Relaxed structures from a DFT study of the etch step (*Si)SiH2Cl + HF(g) + H2O(g) → *SiH + H2O(g) + SiH2ClF(g) (HF breaking the last Si-Si back bond, with H2O as the proton's relay) on Si(111), with one H on each top Si atom

They can include metastable forms, forms that only their symmetry keeps from distorting, and reference structures, such as a clean host or a free molecule. Many lattices were held, and may come from another functional. Learned potentials proposed many of the starting structures, and made any amorphous part.

A slab (1 Cl, 1 F, 22 H, 1 O and 55 Si atoms), relaxed in r2SCAN+rVV10 with the first 27 atoms held:
80
Lattice="11.531 0 0 -5.7655 9.9861 0 0 0 27.5" pbc="T T F"
H 1.922 1.11 6
H 5.765 1.11 6
H 9.609 1.11 6
H 0 4.438 6
H 3.844 4.438 6
H 7.687 4.438 6
H -1.922 7.767 6
H 1.922 7.767 6
H 5.766 7.767 6
Si 1.922 1.11 7.496
Si 5.765 1.11 7.496
Si 9.609 1.11 7.496
Si 0 4.438 7.496
Si 3.844 4.438 7.496
Si 7.687 4.438 7.496
Si -1.922 7.767 7.496
Si 1.922 7.767 7.496
Si 5.766 7.767 7.496
Si 0 0 8.28
Si 3.844 0 8.28
Si 7.687 0 8.28
Si -1.922 3.329 8.28
Si 1.922 3.329 8.28
Si 5.766 3.329 8.28
Si -3.844 6.657 8.28
Si 0 6.657 8.28
Si 3.844 6.657 8.28
Si -0.001 0.002 10.628
Si 7.688 0 10.629
Si -1.921 3.328 10.628
Si 1.922 3.33 10.629
Si 5.768 3.329 10.629
Si -3.842 6.655 10.626
Si 0.005 6.656 10.628
Si 3.845 6.658 10.63
Si -1.92 9.985 10.623
Si 0.001 2.22 11.417
Si 3.846 2.216 11.406
Si 7.689 2.217 11.417
Si -1.917 5.548 11.409
Si 1.926 5.547 11.423
Si 5.767 5.549 11.415
Si -3.842 8.876 11.402
Si 0 8.875 11.411
Si 3.845 8.876 11.418
Si -3.839 8.879 13.747
Si -0.001 2.219 13.768
Si 3.848 2.212 13.752
Si 7.691 2.215 13.767
Si -1.918 5.544 13.756
Si 5.775 5.548 13.767
Si 1.92 5.551 13.778
Si 0.002 8.879 13.76
Si 3.841 8.882 13.771
Si 1.924 1.108 14.518
Si 5.769 1.107 14.529
Si 9.612 1.111 14.539
Si 0 4.437 14.535
Si 3.849 4.434 14.52
Si 7.697 4.433 14.523
Si -1.922 7.764 14.514
Si 1.919 7.773 14.535
Si 5.772 7.774 14.514
H 1.926 1.093 16.012
H 5.762 1.098 16.023
H 9.611 1.109 16.032
H -0.009 4.442 16.029
H 7.709 4.429 16.013
H -1.937 7.766 16.012
H 1.899 7.792 16.027
H 5.804 7.795 16.01
Si 3.928 4.212 16.845
H 5.211 3.608 17.276
H 2.789 3.417 17.358
H 7.454 6.684 17.462
Cl 3.809 6.072 17.781
O 7.098 6.22 18.228
H 6.136 6.304 18.151
H 7.553 4.669 18.345
F 7.785 3.745 18.365

A slab (1 Cl, 1 F, 22 H, 1 O and 55 Si atoms), relaxed in r2SCAN+rVV10 with the first 27 atoms held:
80
Lattice="11.531 0 0 -5.7655 9.9861 0 0 0 27.5" pbc="T T F"
H 1.922 1.11 6
H 5.765 1.11 6
H 9.609 1.11 6
H 0 4.438 6
H 3.844 4.438 6
H 7.687 4.438 6
H -1.922 7.767 6
H 1.922 7.767 6
H 5.766 7.767 6
Si 1.922 1.11 7.496
Si 5.765 1.11 7.496
Si 9.609 1.11 7.496
Si 0 4.438 7.496
Si 3.844 4.438 7.496
Si 7.687 4.438 7.496
Si -1.922 7.767 7.496
Si 1.922 7.767 7.496
Si 5.766 7.767 7.496
Si 0 0 8.28
Si 3.844 0 8.28
Si 7.687 0 8.28
Si -1.922 3.329 8.28
Si 1.922 3.329 8.28
Si 5.766 3.329 8.28
Si -3.844 6.657 8.28
Si 0 6.657 8.28
Si 3.844 6.657 8.28
Si -0.001 0.004 10.627
Si 3.848 0.011 10.631
Si -1.919 3.328 10.626
Si 1.93 3.332 10.631
Si 5.757 3.327 10.629
Si 0.014 6.653 10.631
Si 3.837 6.651 10.629
Si 7.685 6.658 10.624
Si 1.917 9.984 10.626
Si 0.006 2.223 11.414
Si 3.843 2.223 11.443
Si 7.687 2.22 11.402
Si 1.928 5.541 11.447
Si 5.765 5.548 11.407
Si -1.92 5.552 11.395
Si -3.84 8.878 11.399
Si -0.003 8.872 11.414
Si 3.842 8.875 11.403
Si -1.905 5.553 13.742
Si -3.831 8.892 13.749
Si 0.006 2.225 13.766
Si 7.681 2.194 13.751
Si 3.848 2.309 13.799
Si 2.006 5.499 13.805
Si 5.673 5.493 13.755
Si 0.007 8.876 13.765
Si 3.816 8.882 13.753
Si 7.674 4.441 14.422
Si 5.761 7.753 14.419
Si 1.94 1.126 14.516
Si 5.744 1.115 14.517
Si 9.616 1.113 14.521
Si 0.018 4.45 14.514
Si 1.918 7.735 14.522
Si -1.922 7.766 14.513
Si 3.859 4.439 14.828
H 1.9 1.075 16.014
H 5.808 1.101 16.012
H 9.603 1.105 16.017
H 7.699 4.394 15.954
H -0.064 4.451 16.008
H -1.939 7.755 16.011
H 1.938 7.773 16.019
H 5.732 7.811 15.95
H 6.722 5.19 16.685
H 5.927 6.596 16.681
H 1.945 3.827 17.03
H 4.022 2.341 17.095
O 6.157 5.798 17.262
H 5.303 5.318 17.505
Si 3.176 3.382 17.681
F 4.102 4.639 18.197
Cl 2.564 2.629 19.507

A slab (1 Cl, 1 F, 22 H, 1 O and 55 Si atoms), relaxed in r2SCAN+rVV10 with the first 27 atoms held:
80
Lattice="11.531 0 0 -5.7655 9.9861 0 0 0 27.5" pbc="T T F"
H 1.922 1.11 6
H 5.765 1.11 6
H 9.609 1.11 6
H 0 4.438 6
H 3.844 4.438 6
H 7.687 4.438 6
H -1.922 7.767 6
H 1.922 7.767 6
H 5.766 7.767 6
Si 1.922 1.11 7.496
Si 5.765 1.11 7.496
Si 9.609 1.11 7.496
Si 0 4.438 7.496
Si 3.844 4.438 7.496
Si 7.687 4.438 7.496
Si -1.922 7.767 7.496
Si 1.922 7.767 7.496
Si 5.766 7.767 7.496
Si 0 0 8.28
Si 3.844 0 8.28
Si 7.687 0 8.28
Si -1.922 3.329 8.28
Si 1.922 3.329 8.28
Si 5.766 3.329 8.28
Si -3.844 6.657 8.28
Si 0 6.657 8.28
Si 3.844 6.657 8.28
Si -0.002 0.004 10.627
Si 3.846 0.011 10.63
Si -1.92 3.328 10.627
Si 1.93 3.332 10.631
Si 5.756 3.328 10.628
Si 0.015 6.652 10.63
Si 3.837 6.651 10.628
Si 7.685 6.658 10.625
Si 1.917 9.984 10.626
Si 0.005 2.223 11.411
Si 3.842 2.223 11.443
Si 7.685 2.22 11.401
Si 1.928 5.54 11.448
Si 5.765 5.548 11.407
Si -1.919 5.552 11.395
Si -3.841 8.879 11.4
Si -0.004 8.872 11.41
Si 3.841 8.874 11.403
Si -1.903 5.553 13.742
Si 0.003 2.225 13.762
Si 7.678 2.195 13.751
Si 3.847 2.31 13.799
Si 2.006 5.498 13.806
Si 5.669 5.493 13.755
Si -3.831 8.893 13.751
Si 0.007 8.875 13.759
Si 3.814 8.882 13.753
Si 7.672 4.444 14.418
Si 5.76 7.753 14.419
Si 1.937 1.128 14.515
Si 5.743 1.112 14.515
Si 9.615 1.113 14.519
Si 0.019 4.449 14.515
Si 1.916 7.735 14.521
Si -1.92 7.767 14.513
Si 3.856 4.438 14.833
H 1.888 1.087 16.014
H 5.808 1.094 16.01
H 9.604 1.109 16.015
H -0.056 4.442 16.009
H 7.698 4.4 15.951
H -1.933 7.753 16.011
H 1.93 7.782 16.018
H 5.731 7.807 15.951
H 6.735 5.189 16.678
H 5.93 6.592 16.681
H 4.043 2.323 17.086
H 1.962 3.798 17.103
O 6.169 5.795 17.26
H 5.321 5.308 17.507
Si 3.209 3.345 17.72
F 4.137 4.604 18.22
Cl 2.659 2.557 19.547

A slab (1 Cl, 1 F, 22 H, 1 O and 55 Si atoms), relaxed in r2SCAN+rVV10 with the first 27 atoms held:
80
Lattice="11.531 0 0 -5.7655 9.9861 0 0 0 27.5" pbc="T T F"
H 1.922 1.11 6
H 5.765 1.11 6
H 9.609 1.11 6
H 0 4.438 6
H 3.844 4.438 6
H 7.687 4.438 6
H -1.922 7.767 6
H 1.922 7.767 6
H 5.766 7.767 6
Si 1.922 1.11 7.496
Si 5.765 1.11 7.496
Si 9.609 1.11 7.496
Si 0 4.438 7.496
Si 3.844 4.438 7.496
Si 7.687 4.438 7.496
Si -1.922 7.767 7.496
Si 1.922 7.767 7.496
Si 5.766 7.767 7.496
Si 0 0 8.28
Si 3.844 0 8.28
Si 7.687 0 8.28
Si -1.922 3.329 8.28
Si 1.922 3.329 8.28
Si 5.766 3.329 8.28
Si -3.844 6.657 8.28
Si 0 6.657 8.28
Si 3.844 6.657 8.28
Si -0.001 0 10.626
Si 3.845 0.003 10.628
Si 7.689 0 10.627
Si -1.921 3.328 10.627
Si 1.924 3.328 10.629
Si 5.765 3.332 10.632
Si 0.001 6.659 10.624
Si 3.847 6.656 10.63
Si 7.684 6.655 10.625
Si 0.002 2.219 11.413
Si 3.845 2.22 11.425
Si 7.688 2.22 11.41
Si -1.922 5.55 11.403
Si 1.922 5.548 11.407
Si 5.767 5.548 11.43
Si -3.842 8.875 11.402
Si 0.001 8.877 11.409
Si 3.845 8.876 11.413
Si -1.924 5.548 13.748
Si -3.842 8.868 13.746
Si 0 2.22 13.763
Si 3.848 2.22 13.782
Si 7.694 2.222 13.758
Si 1.92 5.55 13.755
Si 5.774 5.551 13.789
Si 0.005 8.876 13.757
Si 3.849 8.875 13.763
Si 1.92 1.096 14.511
Si 5.779 1.106 14.522
Si 9.611 1.108 14.523
Si -0.004 4.444 14.513
Si 3.84 4.448 14.522
Si 7.7 4.435 14.532
Si -1.919 7.766 14.514
Si 1.926 7.766 14.522
Si 5.771 7.774 14.533
H 1.896 1.048 16.008
H 5.804 1.091 16.017
H 9.611 1.112 16.019
H 7.741 4.421 16.022
H -0.025 4.456 16.007
H 3.815 4.48 16.013
H -1.926 7.766 16.01
H 1.923 7.762 16.017
H 5.786 7.809 16.025
H 3.982 2.216 17.267
H 1.765 3.334 17.279
O 5.737 5.393 17.6
Si 2.896 2.81 18.056
H 6.375 5.901 18.11
H 5.053 5.153 18.236
F 3.508 4.029 18.898
Cl 2.21 1.432 19.387

A slab (1 Cl, 1 F, 22 H, 1 O and 55 Si atoms), relaxed in r2SCAN+rVV10 with the first 27 atoms held:
80
Lattice="11.531 0 0 -5.7655 9.9861 0 0 0 27.5" pbc="T T F"
H 1.922 1.11 6
H 5.765 1.11 6
H 9.609 1.11 6
H 0 4.438 6
H 3.844 4.438 6
H 7.687 4.438 6
H -1.922 7.767 6
H 1.922 7.767 6
H 5.766 7.767 6
Si 1.922 1.11 7.496
Si 5.765 1.11 7.496
Si 9.609 1.11 7.496
Si 0 4.438 7.496
Si 3.844 4.438 7.496
Si 7.687 4.438 7.496
Si -1.922 7.767 7.496
Si 1.922 7.767 7.496
Si 5.766 7.767 7.496
Si 0 0 8.28
Si 3.844 0 8.28
Si 7.687 0 8.28
Si -1.922 3.329 8.28
Si 1.922 3.329 8.28
Si 5.766 3.329 8.28
Si -3.844 6.657 8.28
Si 0 6.657 8.28
Si 3.844 6.657 8.28
Si 3.847 0 10.626
Si -1.921 3.327 10.627
Si 1.923 3.329 10.629
Si 5.766 3.328 10.626
Si -3.842 6.654 10.622
Si 0.002 6.658 10.628
Si 3.842 6.662 10.632
Si 1.927 9.982 10.631
Si 5.76 9.983 10.629
Si 0.002 2.217 11.411
Si 3.845 2.219 11.415
Si 7.686 2.217 11.409
Si -1.92 5.546 11.406
Si 1.923 5.547 11.417
Si 5.766 5.548 11.405
Si -3.842 8.873 11.395
Si 0.003 8.877 11.414
Si 3.845 8.875 11.442
Si -3.839 8.86 13.736
Si -0.006 2.22 13.762
Si 3.854 2.218 13.769
Si 7.686 2.219 13.755
Si -1.923 5.546 13.752
Si 5.769 5.549 13.752
Si 1.918 5.553 13.769
Si 0.006 8.872 13.764
Si 3.845 8.874 13.807
Si 1.923 1.093 14.484
Si 5.773 1.103 14.531
Si 9.604 1.12 14.532
Si -0.005 4.438 14.524
Si 3.844 4.442 14.525
Si 7.69 4.437 14.516
Si -1.919 7.764 14.516
Si 5.781 7.761 14.531
Si 1.918 7.764 14.555
H 1.955 1.054 15.982
H 5.774 1.107 16.026
H 9.593 1.181 16.023
H -0.033 4.446 16.018
H 7.701 4.439 16.011
H 1.88 7.747 16.044
H 5.846 7.74 16.022
H -1.935 7.766 16.012
Si 3.982 4.545 16.856
H 0.758 0.578 17.243
H 5.251 3.947 17.336
H 3.872 5.942 17.336
F 3.905 8.874 17.425
H 4.651 9.435 17.626
Cl 2.448 3.464 17.745
O 0.135 0.41 17.965
H -0.114 1.282 18.288

A slab (1 Cl, 1 F, 22 H, 1 O and 55 Si atoms), relaxed in r2SCAN+rVV10 with the first 27 atoms held:
80
Lattice="11.531 0 0 -5.7655 9.9861 0 0 0 27.5" pbc="T T F"
H 1.922 1.11 6
H 5.765 1.11 6
H 9.609 1.11 6
H 0 4.438 6
H 3.844 4.438 6
H 7.687 4.438 6
H -1.922 7.767 6
H 1.922 7.767 6
H 5.766 7.767 6
Si 1.922 1.11 7.496
Si 5.765 1.11 7.496
Si 9.609 1.11 7.496
Si 0 4.438 7.496
Si 3.844 4.438 7.496
Si 7.687 4.438 7.496
Si -1.922 7.767 7.496
Si 1.922 7.767 7.496
Si 5.766 7.767 7.496
Si 0 0 8.28
Si 3.844 0 8.28
Si 7.687 0 8.28
Si -1.922 3.329 8.28
Si 1.922 3.329 8.28
Si 5.766 3.329 8.28
Si -3.844 6.657 8.28
Si 0 6.657 8.28
Si 3.844 6.657 8.28
Si 0.003 0 10.625
Si 3.845 0 10.626
Si 7.686 0 10.627
Si -1.922 3.329 10.628
Si 1.922 3.327 10.626
Si 5.767 3.33 10.631
Si -0.002 6.66 10.626
Si 3.846 6.654 10.629
Si 7.686 6.655 10.631
Si 0 2.218 11.412
Si 3.845 2.218 11.411
Si 7.689 2.218 11.414
Si -1.921 5.548 11.414
Si 1.92 5.546 11.404
Si 5.766 5.547 11.432
Si -3.841 8.875 11.41
Si 0 8.878 11.414
Si 3.846 8.876 11.402
Si 1.921 5.546 13.749
Si 3.842 8.873 13.746
Si 0.002 2.219 13.762
Si 3.847 2.218 13.76
Si 7.688 2.218 13.764
Si -1.917 5.55 13.763
Si 5.774 5.546 13.795
Si -3.833 8.877 13.758
Si -0.001 8.877 13.764
Si 1.923 1.109 14.521
Si 5.768 1.109 14.531
Si 9.611 1.102 14.517
Si 0.003 4.437 14.526
Si 3.837 4.437 14.532
Si 7.704 4.432 14.537
Si -1.917 7.765 14.534
Si 1.924 7.764 14.512
Si 5.77 7.781 14.518
H 1.92 1.107 16.016
H 5.769 1.114 16.026
H 9.613 1.083 16.016
H 0.009 4.437 16.021
H 7.733 4.415 16.029
H -1.919 7.767 16.027
H 1.924 7.76 16.003
H 5.77 7.826 16.013
Si 3.655 4.373 16.876
H 2.466 5.12 17.35
H 3.621 2.978 17.375
H 3.85 8.703 17.455
Cl 5.302 5.268 17.788
H 4.284 7.388 18.124
O 3.678 8.139 18.217
F 1.237 7.326 18.332
H 2.135 7.645 18.324

A slab (1 Cl, 1 F, 22 H, 1 O and 55 Si atoms), relaxed in r2SCAN+rVV10 with the first 27 atoms held:
80
Lattice="11.531 0 0 -5.7655 9.9861 0 0 0 27.5" pbc="T T F"
H 1.922 1.11 6
H 5.765 1.11 6
H 9.609 1.11 6
H 0 4.438 6
H 3.844 4.438 6
H 7.687 4.438 6
H -1.922 7.767 6
H 1.922 7.767 6
H 5.766 7.767 6
Si 1.922 1.11 7.496
Si 5.765 1.11 7.496
Si 9.609 1.11 7.496
Si 0 4.438 7.496
Si 3.844 4.438 7.496
Si 7.687 4.438 7.496
Si -1.922 7.767 7.496
Si 1.922 7.767 7.496
Si 5.766 7.767 7.496
Si 0 0 8.28
Si 3.844 0 8.28
Si 7.687 0 8.28
Si -1.922 3.329 8.28
Si 1.922 3.329 8.28
Si 5.766 3.329 8.28
Si -3.844 6.657 8.28
Si 0 6.657 8.28
Si 3.844 6.657 8.28
Si 3.841 0.001 10.629
Si -1.921 3.329 10.628
Si 1.923 3.328 10.63
Si 5.763 3.331 10.63
Si -3.843 6.66 10.626
Si 0 6.656 10.629
Si 3.846 6.656 10.629
Si -5.764 9.984 10.627
Si 1.921 9.984 10.621
Si 0.001 2.217 11.413
Si 3.844 2.219 11.424
Si 7.686 2.214 11.398
Si -1.924 5.549 11.412
Si 1.924 5.547 11.417
Si 5.771 5.551 11.418
Si -3.843 8.875 11.42
Si 0 8.877 11.405
Si 3.842 8.877 11.406
Si 7.686 2.211 13.74
Si 0.002 2.208 13.764
Si 3.843 2.214 13.78
Si -1.934 5.552 13.762
Si 1.927 5.553 13.771
Si 5.774 5.557 13.772
Si -3.847 8.872 13.772
Si -0.003 8.874 13.75
Si 3.845 8.873 13.752
Si 1.921 1.1 14.538
Si 5.773 1.102 14.522
Si 9.604 1.106 14.513
Si -0.006 4.436 14.496
Si 3.853 4.44 14.53
Si 7.687 4.417 14.52
Si -1.918 7.771 14.53
Si 1.92 7.775 14.522
Si 5.758 7.777 14.541
H 1.909 1.081 16.03
H 5.789 1.097 16.018
H 9.594 1.116 16.009
H 7.703 4.342 16.008
H -0.012 4.434 15.997
H -1.871 7.788 16.021
H 1.912 7.78 16.018
H 5.714 7.817 16.027
Si 4.024 4.573 16.857
H -1.17 5.304 17.19
F 7.548 6.593 17.247
H 5.231 3.863 17.344
H 4.07 5.986 17.3
H -3.153 6.194 17.502
Cl 2.389 3.699 17.781
O -1.767 5.501 17.926
H -1.883 4.661 18.384

A slab (1 Cl, 1 F, 22 H, 1 O and 55 Si atoms), relaxed in r2SCAN+rVV10 with the first 27 atoms held:
80
Lattice="11.531 0 0 -5.7655 9.9861 0 0 0 27.5" pbc="T T F"
H 1.922 1.11 6
H 5.765 1.11 6
H 9.609 1.11 6
H 0 4.438 6
H 3.844 4.438 6
H 7.687 4.438 6
H -1.922 7.767 6
H 1.922 7.767 6
H 5.766 7.767 6
Si 1.922 1.11 7.496
Si 5.765 1.11 7.496
Si 9.609 1.11 7.496
Si 0 4.438 7.496
Si 3.844 4.438 7.496
Si 7.687 4.438 7.496
Si -1.922 7.767 7.496
Si 1.922 7.767 7.496
Si 5.766 7.767 7.496
Si 0 0 8.28
Si 3.844 0 8.28
Si 7.687 0 8.28
Si -1.922 3.329 8.28
Si 1.922 3.329 8.28
Si 5.766 3.329 8.28
Si -3.844 6.657 8.28
Si 0 6.657 8.28
Si 3.844 6.657 8.28
Si 0.002 0 10.625
Si 7.686 0 10.626
Si -1.922 3.329 10.628
Si 1.922 3.328 10.627
Si 5.767 3.331 10.631
Si -0.001 6.659 10.627
Si 3.846 6.655 10.629
Si 7.685 6.655 10.631
Si -1.92 9.985 10.625
Si 0 2.218 11.412
Si 3.845 2.217 11.408
Si 7.689 2.218 11.413
Si -1.921 5.548 11.413
Si 1.921 5.547 11.408
Si 5.766 5.547 11.432
Si -3.842 8.876 11.409
Si 0 8.878 11.415
Si 3.846 8.877 11.403
Si 3.843 8.874 13.747
Si 0.001 2.22 13.762
Si 3.845 2.217 13.757
Si 7.689 2.218 13.762
Si -1.917 5.549 13.761
Si 1.92 5.547 13.755
Si 5.774 5.547 13.795
Si -3.835 8.876 13.758
Si -0.001 8.876 13.765
Si 1.922 1.108 14.52
Si 5.768 1.109 14.528
Si 9.611 1.103 14.517
Si 0.002 4.437 14.528
Si 3.838 4.435 14.531
Si 7.705 4.431 14.536
Si -1.918 7.765 14.532
Si 1.925 7.765 14.517
Si 5.768 7.78 14.52
H 1.918 1.105 16.015
H 5.768 1.118 16.022
H 9.613 1.087 16.015
H 0.004 4.437 16.022
H 7.734 4.414 16.028
H -1.922 7.764 16.025
H 1.931 7.765 16.008
H 5.764 7.826 16.016
Si 3.675 4.331 16.875
H 3.701 2.925 17.345
H 2.461 5.017 17.373
H 3.78 8.659 17.585
Cl 5.296 5.268 17.793
H 4.238 7.334 18.21
O 3.625 8.074 18.335
F 1.211 7.188 18.364
H 2.099 7.535 18.388
